Relaxed crystal structures

ErRh3B2 (P6/mmm), relaxed in r2SCAN:
{"group": "P6/mmm", "cell": {"a": 5.365, "c": 3.118}, "sites": [["Er", "1a", 0, 0, 0], ["Rh", "3g", 0.5, 0, 0.5], ["B", "2c", "1/3", "2/3", 0]]}

ErOs3B2 (P6/mmm), relaxed in r2SCAN:
{"group": "P6/mmm", "cell": {"a": 5.499, "c": 3.024}, "sites": [["Er", "1a", 0, 0, 0], ["Os", "3g", 0.5, 0, 0.5], ["B", "2c", "1/3", "2/3", 0]]}

Pr2Ir6B4H (Amm2), no spin, relaxed in r2SCAN:
{"group": "Amm2", "cell": {"a": 6.354, "b": 5.52, "c": 9.637}, "sites": [["Pr", "4c", 0.2606, 0, 0], ["Ir", "2a", 0, 0, 0.4915], ["Ir", "2b", 0.5, 0, 0.4923], ["Ir", "4d", 0, 0.2442, 0.2412], ["Ir", "4e", 0.5, 0.2481, 0.7439], ["B", "4c", 0.2533, 0, 0.3219], ["B", "4c", 0.2532, 0, 0.6504], ["H", "2a", 0, 0, 0.843]]}

PaIr3B2 (C2/m), relaxed in r2SCAN:
{"group": "C2/m", "cell": {"a": 7.853, "b": 10.747, "c": 5.507, "beta": 133.49}, "sites": [["Pa", "4i", 0.1453, 0, 0.4267], ["Ir", "4e", 0.25, 0.25, 0], ["Ir", "4f", 0.25, 0.25, 0.5], ["Ir", "4i", 0.3597, 0, 0.1283], ["B", "4g", 0, 0.3437, 0], ["B", "4h", 0, 0.344, 0.5]]}
